Relaxed structures: P63/mmc MnSb(10-10) on Fm-3m MgO(100)

3 cells of MnSb(10-10) on 8 of MgO(100), with [1-210] along [001]; the film is strained by +1.5% and −3.2% in the plane and +0.9% along its normal. The learned potential PET-MAD placed the film on the substrate, for up to three pairs of terminations. DFT then relaxed up to 6 Å on each side of the interface, with the rest of the substrate held and the rest of the film rigid, and the same atoms of each slab alone.

The interface (72 Mg, 24 Mn, 72 O and 24 Sb atoms), relaxed in r2SCAN+rVV10:
192
Lattice="2.9591 2.9591 0 -11.8363 11.8363 0 0 0 46.08" pbc="T T F"
O 1.477 1.479 6.537
O -1.482 4.438 6.537
O 1.477 4.438 6.537
O -4.441 7.397 6.537
O -1.482 7.397 6.537
O -7.4 10.357 6.537
O -4.441 10.356 6.537
O -7.4 13.316 6.537
Mg -0.003 2.959 6.553
Mg 2.956 2.959 6.553
Mg -2.962 5.918 6.553
Mg -0.003 5.918 6.553
Mg -5.921 8.877 6.553
Mg -2.962 8.877 6.553
Mg -8.88 11.836 6.553
Mg -5.921 11.836 6.553
Mg 1.477 1.479 8.641
Mg -1.482 4.439 8.641
Mg 1.477 4.439 8.641
Mg -4.441 7.397 8.641
Mg -1.482 7.397 8.641
Mg -7.4 10.357 8.641
Mg -4.441 10.357 8.641
Mg -7.4 13.316 8.641
O -0.003 2.958 8.66
O 2.956 2.958 8.66
O -2.962 5.918 8.66
O -0.003 5.918 8.66
O -5.921 8.877 8.66
O -2.962 8.877 8.66
O -8.88 11.836 8.66
O -5.921 11.836 8.66
Mg -0.002 2.959 10.736
Mg 2.957 2.959 10.736
Mg -2.961 5.918 10.736
Mg -0.002 5.918 10.736
Mg -5.92 8.877 10.736
Mg -2.961 8.877 10.736
Mg -8.879 11.836 10.736
Mg -5.92 11.836 10.736
O 1.478 1.479 10.753
O -1.481 4.438 10.753
O 1.478 4.438 10.753
O -4.44 7.397 10.753
O -1.481 7.397 10.753
O -7.4 10.356 10.753
O -4.44 10.356 10.753
O -7.4 13.315 10.753
O 0 0 12.836
Mg -1.479 1.479 12.836
Mg 1.48 1.48 12.836
O -2.959 2.959 12.836
O 0 2.959 12.836
Mg -4.439 4.439 12.836
Mg -1.48 4.439 12.836
O -5.918 5.918 12.836
O -2.959 5.918 12.836
Mg -7.398 7.398 12.836
Mg -4.439 7.398 12.836
O -8.877 8.877 12.836
O -5.918 8.877 12.836
Mg -10.357 10.357 12.836
Mg -7.398 10.357 12.836
O -8.877 11.836 12.836
Mg 0 0 14.928
O -1.479 1.479 14.928
O 1.48 1.48 14.928
Mg -2.959 2.959 14.928
Mg 0 2.959 14.928
O -4.439 4.439 14.928
O -1.48 4.439 14.928
Mg -5.918 5.918 14.928
Mg -2.959 5.918 14.928
O -7.398 7.398 14.928
O -4.439 7.398 14.928
Mg -8.877 8.877 14.928
Mg -5.918 8.877 14.928
O -10.357 10.357 14.928
O -7.398 10.357 14.928
Mg -8.877 11.836 14.928
O 0 0 17.021
Mg -1.479 1.479 17.021
Mg 1.48 1.48 17.021
O -2.959 2.959 17.021
O 0 2.959 17.021
Mg -4.439 4.439 17.021
Mg -1.48 4.439 17.021
O -5.918 5.918 17.021
O -2.959 5.918 17.021
Mg -7.398 7.398 17.021
Mg -4.439 7.398 17.021
O -8.877 8.877 17.021
O -5.918 8.877 17.021
Mg -10.357 10.357 17.021
Mg -7.398 10.357 17.021
O -8.877 11.836 17.021
Mg 0 0 19.121
O -1.481 1.482 19.124
O 1.478 1.482 19.121
Mg -2.959 2.959 19.121
Mg 0.001 2.959 19.122
O -4.436 4.437 19.124
O -1.479 4.439 19.123
Mg -5.918 5.918 19.121
Mg -2.959 5.919 19.122
O -7.396 7.396 19.119
O -4.436 7.396 19.121
Mg -8.877 8.877 19.12
Mg -5.918 8.878 19.121
O -10.358 10.358 19.119
O -7.398 10.357 19.118
Mg -8.877 11.836 19.121
O -0.003 0.003 21.218
Mg -1.478 1.479 21.231
O -2.959 2.96 21.227
O -0.002 2.963 21.225
Mg -4.439 4.44 21.231
Mg -1.479 4.439 21.219
O -5.915 5.915 21.218
O -2.956 5.916 21.225
Mg -7.398 7.399 21.223
Mg -4.441 7.4 21.223
O -8.877 8.877 21.212
O -5.917 8.877 21.213
Mg -10.356 10.356 21.223
Mg -7.398 10.357 21.223
O -8.878 11.837 21.213
Mg -10.354 13.314 21.223
O 1.475 1.483 23.332
Mg 0.011 2.95 23.323
Mg -2.958 2.96 23.316
O -1.48 4.438 23.345
Mg -5.925 5.925 23.311
Mg -2.969 5.929 23.323
O -7.398 7.401 23.328
O -4.436 7.394 23.332
Mg -5.927 8.885 23.317
O -10.354 10.357 23.329
O -7.398 10.357 23.334
Mg -11.83 11.83 23.311
Mg -8.869 11.828 23.317
Mg -5.918 11.836 23.304
O -1.478 1.481 23.364
O -4.437 4.44 23.363
Sb -1.315 4.619 26.364
Sb -5.234 8.57 26.434
Sb -9.202 12.537 26.432
Mn -1.834 2.189 27.539
Mn -3.747 4.102 27.538
Mn -5.774 6.14 27.598
Mn -7.678 8.058 27.595
Mn -9.714 10.094 27.595
Mn -11.632 11.997 27.596
Sb 0.657 2.664 28.652
Sb -3.271 6.593 28.652
Sb -7.217 10.555 28.654
Sb -2.784 3.152 29.975
Sb -6.726 7.096 30.013
Sb -10.676 11.046 30.012
Mn 1.647 1.682 31.107
Mn -0.314 3.642 31.107
Mn -2.294 5.622 31.107
Mn -4.253 7.582 31.107
Mn -6.241 9.571 31.111
Mn -8.201 11.531 31.111
Sb -0.81 1.18 32.301
Sb -4.756 5.126 32.301
Sb -8.701 9.071 32.301
Sb -1.303 4.632 33.503
Sb -5.249 8.578 33.503
Sb -9.194 12.523 33.503
Mn 0.176 0.194 34.705
Mn -1.797 2.167 34.705
Mn -3.769 4.139 34.705
Mn -5.742 6.112 34.705
Mn -7.715 8.085 34.705
Mn -9.688 10.057 34.705
Sb 0.669 2.66 35.907
Sb -3.276 6.605 35.907
Sb -7.222 10.55 35.907
Sb -2.783 3.153 37.109
Sb -6.728 7.098 37.109
Sb -10.674 11.044 37.109
Mn 1.656 1.673 38.311
Mn -0.317 3.646 38.311
Mn -2.29 5.619 38.311
Mn -4.263 7.591 38.311
Mn -6.235 9.564 38.311
Mn -8.208 11.537 38.311
Sb -0.81 1.18 39.513
Sb -4.756 5.126 39.513
Sb -8.701 9.071 39.513

The strained slab of P63/mmc MnSb(10-10) alone (24 Mn and 24 Sb atoms), relaxed in r2SCAN+rVV10:
48
Lattice="2.9591 2.9591 0 -11.8363 11.8363 0 0 0 26.88" pbc="T T F"
Sb -1.299 4.635 6.929
Sb -5.244 8.581 6.929
Sb -9.19 12.526 6.929
Mn -1.825 2.202 8.116
Mn -3.732 4.11 8.115
Mn -5.77 6.147 8.116
Mn -7.678 8.055 8.115
Mn -9.716 10.093 8.116
Mn -11.623 12.001 8.115
Sb 0.674 2.663 9.19
Sb -3.272 6.608 9.19
Sb -7.217 10.553 9.19
Sb -2.779 3.156 10.542
Sb -6.724 7.101 10.541
Sb -10.67 11.047 10.542
Mn 1.653 1.684 11.646
Mn -0.305 3.642 11.645
Mn -2.293 5.629 11.646
Mn -4.251 7.587 11.645
Mn -6.238 9.575 11.646
Mn -8.196 11.533 11.645
Sb -0.806 1.183 12.839
Sb -4.752 5.129 12.839
Sb -8.697 9.074 12.839
Sb -1.299 4.636 14.041
Sb -5.245 8.581 14.041
Sb -9.19 12.526 14.041
Mn 0.18 0.197 15.243
Mn -1.792 2.17 15.243
Mn -3.765 4.142 15.243
Mn -5.738 6.115 15.243
Mn -7.71 8.088 15.243
Mn -9.683 10.06 15.243
Sb 0.674 2.663 16.445
Sb -3.272 6.608 16.445
Sb -7.217 10.554 16.445
Sb -2.779 3.156 17.647
Sb -6.724 7.101 17.647
Sb -10.67 11.047 17.647
Mn 1.66 1.676 18.849
Mn -0.313 3.649 18.849
Mn -2.286 5.622 18.849
Mn -4.258 7.595 18.849
Mn -6.231 9.567 18.849
Mn -8.204 11.54 18.849
Sb -0.806 1.183 20.051
Sb -4.752 5.129 20.051
Sb -8.697 9.074 20.051
